Relaxed structures: amorphous Al50Y26Si24 oxide

A learned potential made each cell by melting and quenching, and DFT then relaxed it at 0 K.

A cell of the glass, with its volume free (Al20O63Si9Y10), relaxed in r2SCAN+rVV10:
102
Lattice="10.8529 0 0 0 10.8529 0 0 0 10.8529" pbc="T T T"
Si 1.243 2.922 0.032
O 6.065 1.845 0.102
O 7.597 4.083 0.056
O 6.332 8.665 0.112
O 2.802 3.311 0.264
O 5.367 5.994 0.328
O 7.84 10.676 0.297
O 9.508 5.776 0.41
Al 0.444 6.027 0.48
Al 4.967 7.706 0.468
O 10.449 10.338 0.485
Al 9.235 0.812 0.613
O 3.62 10.75 0.986
O 1.798 8.933 1.223
O 8.857 8.177 1.309
Al 7.462 9.284 1.253
Y 4.076 1.876 1.355
Si 6.757 2.113 1.544
O 0.661 2.338 1.476
Al 10.826 8.816 1.613
O 8.367 1.843 1.886
O 4.167 8.245 1.908
Si 3.169 9.537 1.924
O 5.909 3.485 1.992
O 0.403 6.849 2.101
O 5.944 1.059 2.552
O 1.524 4.538 2.826
Y 9.055 6.403 2.8
Si 1.26 2.96 2.905
O 6.846 9.069 2.888
O 8.355 4.421 3.01
O 2.665 2.147 3.123
O 6.446 6.343 3.052
Al 6.599 4.562 3.177
O 10.704 9.263 3.327
Al 1.179 6.105 3.52
O 3.031 10.022 3.482
Si 6.527 7.749 3.861
Y 8.703 2.545 4.149
O 0.215 2.6 4.13
O 10.48 5.998 4.347
Y 5.915 10.651 4.254
O 6.589 3.395 4.525
O 2.29 6.724 4.726
O 7.932 7.582 4.681
O 5.377 8.367 4.782
Y 2.451 1.036 5.008
Al 10.756 9.569 5.027
Y 3.261 8.61 5.208
O 7.423 0.911 5.352
O 9.779 0.105 5.496
O 4.927 4.994 5.571
O 4.304 0.01 5.666
O 9.373 3.727 5.815
O 2.064 2.987 5.934
Al 0.283 3.452 5.943
Si 5.771 3.677 5.917
O 1.442 10.009 5.864
Al 10.495 6.373 6.03
O 10.272 8.166 6.043
Al 8.495 7.956 6.318
Si 8.451 0.204 6.414
O 4.809 2.475 6.421
Y 2.946 5.043 6.404
O 0.68 5.126 6.605
O 8.86 6.282 6.848
O 7.879 9.545 6.787
O 6.938 3.833 7.043
Al 8.53 4.555 7.12
Al 4.54 0.913 7.191
O 0.193 2.348 7.33
O 3.227 9.004 7.431
O 2.74 0.852 7.62
Al 1.725 10.118 7.75
O 8.552 1.053 7.82
Al 1.885 2.425 7.915
O 3.618 6.474 7.994
O 5.669 8.296 8.137
O 2.809 3.827 8.299
Si 4.131 7.978 8.338
O 5.788 0.667 8.352
O 0.013 10.731 8.38
Al 10.198 1.516 8.617
O 8.995 4.011 8.677
Y 6.98 2.535 9.025
Y 6.964 9.726 9.064
O 1.441 9.052 9.168
O 5.701 4.39 9.3
O 9.003 8.725 9.305
O 1.1 1.983 9.588
Al 10.596 9.48 9.668
Y 3.624 5.022 9.817
O 7.552 6.477 9.791
O 3.788 8.106 9.995
O 9.372 2.046 10.195
Si 6.611 5.285 10.318
Al 9.316 4.117 10.391
Al 8.949 7.347 10.471
Al 1.997 8.054 10.485
O 0.314 4.254 10.673
O 0.022 7.81 10.695
O 2.076 6.305 10.756

A cell of the glass, with its volume free (Al18O60Si9Y10), relaxed in r2SCAN+rVV10:
97
Lattice="10.5324 0 0 0 10.5324 0 0 0 10.5324" pbc="T T T"
Si 5.774 7.983 0.127
O 5.236 3.38 0.21
O 0.468 2.456 0.312
O 0.07 7.851 0.295
O 1.506 10.23 0.376
O 9.048 5.877 0.569
O 7.086 8.818 0.58
Al 2.541 5.668 0.684
Al 5.279 1.691 1.018
O 9.301 0.537 1.249
Al 8.266 1.962 1.302
Al 7.551 6.293 1.305
O 4.705 7.81 1.324
O 6.814 0.98 1.524
Al 5.302 4.31 1.748
Si 2.275 0.174 1.766
O 3.696 1.034 1.801
O 3.914 5.333 1.753
O 1.28 5.556 1.946
O 6.754 5.106 2.247
O 2.732 9.233 2.261
Y 0.642 3.385 2.392
Y 8.028 9.704 2.54
O 5.261 2.779 2.593
O 8.935 2.914 2.645
Y 10.328 7.235 2.55
O 8.013 7.408 2.594
O 1.315 1.024 2.715
Si 4.1 8.47 2.654
O 5.366 9.377 3.161
O 2.604 3.321 3.325
O 10.016 9.245 3.34
Al 3.844 2.131 3.35
O 3.529 7.534 3.849
Y 3.201 5.294 4.013
O 9.562 5.651 4.033
Y 7.177 5.907 4.364
Al 8.926 2.967 4.487
Y 0.351 0.361 4.661
O 0.184 3.177 4.734
O 5.187 4.937 4.693
O 0.949 7.15 4.738
Si 5.906 9.244 4.713
O 7.286 10.061 4.753
O 4.326 1.682 4.973
O 8.876 1.33 5.087
O 7.612 3.863 5.226
O 6.101 7.723 5.171
Al 2.403 8.061 5.195
O 2.215 9.749 5.178
Si 10.152 6.379 5.358
O 4.76 9.798 5.673
Al 3.33 0.446 5.933
O 8.881 7.226 5.915
O 1.892 1.514 6.003
Al 1.508 3.192 5.989
Y 5.586 3.295 5.981
O 2.716 4.472 5.979
Al 8.132 0.228 6.294
O 0.179 5.487 6.563
O 3.094 7.352 6.631
O 9.884 10.212 6.726
Y 4.965 8.29 7.248
Al 8.022 7.725 7.357
O 7.375 9.386 7.381
O 7.389 1.449 7.58
O 6.578 6.726 7.558
O 3.742 0.07 7.704
O 1.261 3.573 7.844
Al 10.304 4.53 7.935
Y 2.395 5.739 7.92
O 4.609 2.594 7.968
O 9.228 3.268 7.97
Si 0.094 10.23 8.162
O 6.835 4.024 8.358
O 1.114 8.99 8.422
Si 7.831 2.756 8.509
O 4.467 5.237 8.607
O 0.738 1.091 8.748
Si 4.168 1.201 8.737
Al 6.174 5.575 8.774
O 8.837 7.387 8.847
O 0.239 5.682 9.165
O 5.249 8.66 9.336
Al 1.472 2.662 9.387
Al 4.097 3.661 9.423
O 9.486 10.197 9.365
Y 7.277 10.368 9.494
O 3.067 1.966 9.674
O 5.258 0.806 9.895
Si 9.793 6.729 9.938
O 7.973 2.2 10.043
O 2.492 4.324 9.994
O 2.535 7.104 10.124
Al 1.527 8.54 10.065
O 6.371 6.422 10.407
Al 10.491 0.736 10.505

A cell of the glass, with its volume free (Al20O63Si9Y10), relaxed in r2SCAN+rVV10:
102
Lattice="10.6606 0 0 0 10.6606 0 0 0 10.6606" pbc="T T T"
Al 1.576 0.767 0.306
O 8.664 5.236 0.369
Al 9.187 1.622 0.524
Y 5.724 7.816 0.566
O 0.859 7.637 0.683
Al 7.92 9.92 0.652
O 3.059 6.46 0.9
Al 2.768 8.475 0.994
O 9.672 9.388 1.12
Al 6.334 1.923 1.172
O 1.942 2.254 1.259
O 1.928 10.036 1.311
O 7.799 0.906 1.393
O 3.968 3.869 1.355
Si 8.484 4.14 1.472
O 9.71 2.965 1.689
O 1.192 4.746 1.657
O 5.865 5.934 1.684
O 4.76 1.23 1.818
O 7.036 3.417 1.783
Al 4.196 5.515 1.832
O 7.313 8.725 1.8
Al 1.355 6.45 1.893
O 4.322 8.919 1.877
Al 0.787 3.19 2.394
Al 3.582 2.57 2.454
Al 4.565 10.35 2.794
O 8.485 5.016 2.906
O 2.193 7.757 2.883
Y 0.263 9.09 2.958
O 10.55 6.711 3.059
Al 7.343 9.034 3.487
O 0.498 0.492 3.633
O 2.129 2.507 3.619
O 4.113 5.789 3.563
Y 6.302 5.064 3.661
Si 9.825 5.465 3.701
O 5.997 10.172 3.802
O 4.647 3.105 3.876
O 0.021 4.044 3.863
O 3.292 0.163 3.994
O 6.887 7.348 4.044
Al 3.224 7.129 4.221
Si 1.904 1.012 4.291
O 8.914 9.32 4.265
O 4.472 8.122 5.045
O 9.326 5.509 5.262
O 8.83 2.458 5.402
Si 5.956 7.531 5.377
Si 4.602 3.093 5.508
Al 9.98 3.789 5.487
O 2.103 6.701 5.451
O 0.582 8.873 5.497
Y 9.962 0.26 5.728
O 6.264 3.317 5.709
O 1.465 1.058 5.845
Y 5.025 10.423 5.846
O 6.103 6.073 6.053
Y 9.083 7.772 6.14
O 3.73 4.325 6.16
O 6.705 8.702 6.201
O 4.109 1.76 6.26
Si 7.436 2.31 6.307
O 6.974 0.786 6.384
Si 1.478 7.831 6.432
O 0.487 3.822 6.719
O 0.244 6.994 7.184
O 9.253 9.654 7.346
O 2.63 8.434 7.376
Y 1.994 2.126 7.717
O 7.886 2.901 7.738
Si 3.498 4.92 7.684
Al 0.461 5.322 7.697
O 10.292 1.413 7.842
O 7.963 6.919 7.839
O 4.388 6.24 7.922
Al 6.26 6.243 7.918
O 4.887 9.832 7.955
O 2.076 5.445 8.295
Al 4.05 8.162 8.429
Y 7.218 9.305 8.356
O 9.661 4.885 8.54
O 3.706 3.609 8.632
Al 9.833 3.036 8.681
Al 10.02 10.618 8.867
O 5.835 7.659 8.98
O 6.836 4.993 9.075
O 0.837 3.238 9.292
Al 7.044 3.252 9.276
Al 8.528 5.973 9.385
O 0.368 9.291 9.41
O 2.561 0.977 9.511
O 8.484 10.579 9.707
Y 4.554 0.238 9.814
O 8.609 2.808 10.036
O 9.044 7.588 10.029
O 5.958 2.126 10.104
O 3.643 8.677 10.084
Y 2.36 4.151 10.423
O 6.317 9.819 10.442
O 10.597 0.967 10.492
Si 10.308 8.443 10.564

A cell of the glass, with its volume free (Al18O60Si9Y10), relaxed in r2SCAN+rVV10:
97
Lattice="10.6518 0 0 0 10.6518 0 0 0 10.6518" pbc="T T T"
O 3.88 2.706 0.006
Al 3.805 0.933 0.167
O 9.059 1.539 0.224
Al 5.142 6.598 0.386
Si 10.571 5.392 0.497
O 0.84 4.033 0.605
O 6.865 3.142 0.798
O 9.835 9.383 0.982
Al 10.21 0.475 1.141
O 1.043 1.38 1.357
O 4.858 5.051 1.492
Al 4.07 3.503 1.597
O 3.725 0.326 1.752
Y 8.846 7.686 1.91
Y 5.492 9.502 1.935
Al 1.203 2.967 1.986
O 10.114 5.871 1.98
O 5.25 7.262 2.129
O 6.818 0.609 2.168
Al 6.592 2.321 2.291
O 7.347 5.767 2.593
O 2.716 3.402 2.71
O 4.976 2.627 2.838
Si 5.715 5.813 2.761
O 9.501 0.54 2.875
O 7.465 8.906 2.946
O 1.48 9.61 3.065
Al 2.959 10.532 3.21
O 0.017 3.076 3.262
Al 7.939 10.525 3.344
Y 8.944 4.465 3.479
O 7.547 2.797 3.624
O 4.215 9.412 3.714
Al 10.209 1.591 4.089
O 5.206 5.238 4.144
Al 3.837 2.637 4.26
O 10.128 8.354 4.361
Si 0.711 9.443 4.438
O 2.802 1.138 4.491
O 9.732 5.744 4.965
O 0.331 0.286 5.055
O 7.788 0.318 5.063
Al 7.21 2.047 5.202
O 5.387 1.554 5.271
O 9.283 2.464 5.331
Y 3.844 8.195 5.404
O 3.399 3.752 5.566
O 2.92 6.256 5.65
Si 9.711 7.232 5.568
O 1.715 8.958 5.626
Al 4.432 5.265 5.769
Al 1.993 1.043 6.129
O 8.291 7.877 6.057
O 5.4 6.862 6.156
O 0.991 2.495 6.261
O 7.174 3.349 6.298
Y 1.275 5.018 6.26
O 0.261 7.125 6.649
Si 5.022 0.747 6.675
Si 10.047 2.566 6.769
O 4.573 9.807 6.78
Al 6.939 7.063 6.888
Y 8.286 10.144 7.119
O 3.605 1.472 7.153
Al 0.972 8.694 7.311
O 5.13 4.475 7.419
Si 6.771 4.234 7.537
O 7.566 5.62 7.523
O 1.475 10.569 7.483
O 6.368 0.822 7.62
O 10.128 3.93 7.612
O 9.428 1.408 7.745
O 6.668 8.287 8.149
O 10.023 9.041 8.068
O 2.228 5.1 8.295
O 2.296 8.072 8.293
Y 3.445 3.342 8.412
O 7.155 3.453 8.945
Si 1.504 0.491 9.016
O 1.594 2.106 8.995
Y 4.303 9.02 8.956
Al 2.196 6.582 9.283
O 7.977 9.917 9.504
Y 10.252 2.837 9.634
Si 7.271 8.379 9.663
O 2.862 10.583 9.709
Al 9.72 9.25 9.834
O 0.238 0.003 9.866
Y 7.092 1.35 9.884
O 3.728 6.987 10.089
O 6.492 5.895 10.237
O 8.612 7.687 10.232
O 5.299 0.181 10.285
O 0.735 6.488 10.289
Al 7.416 4.481 10.412
O 9.198 4.719 10.478
O 5.933 8.36 10.591
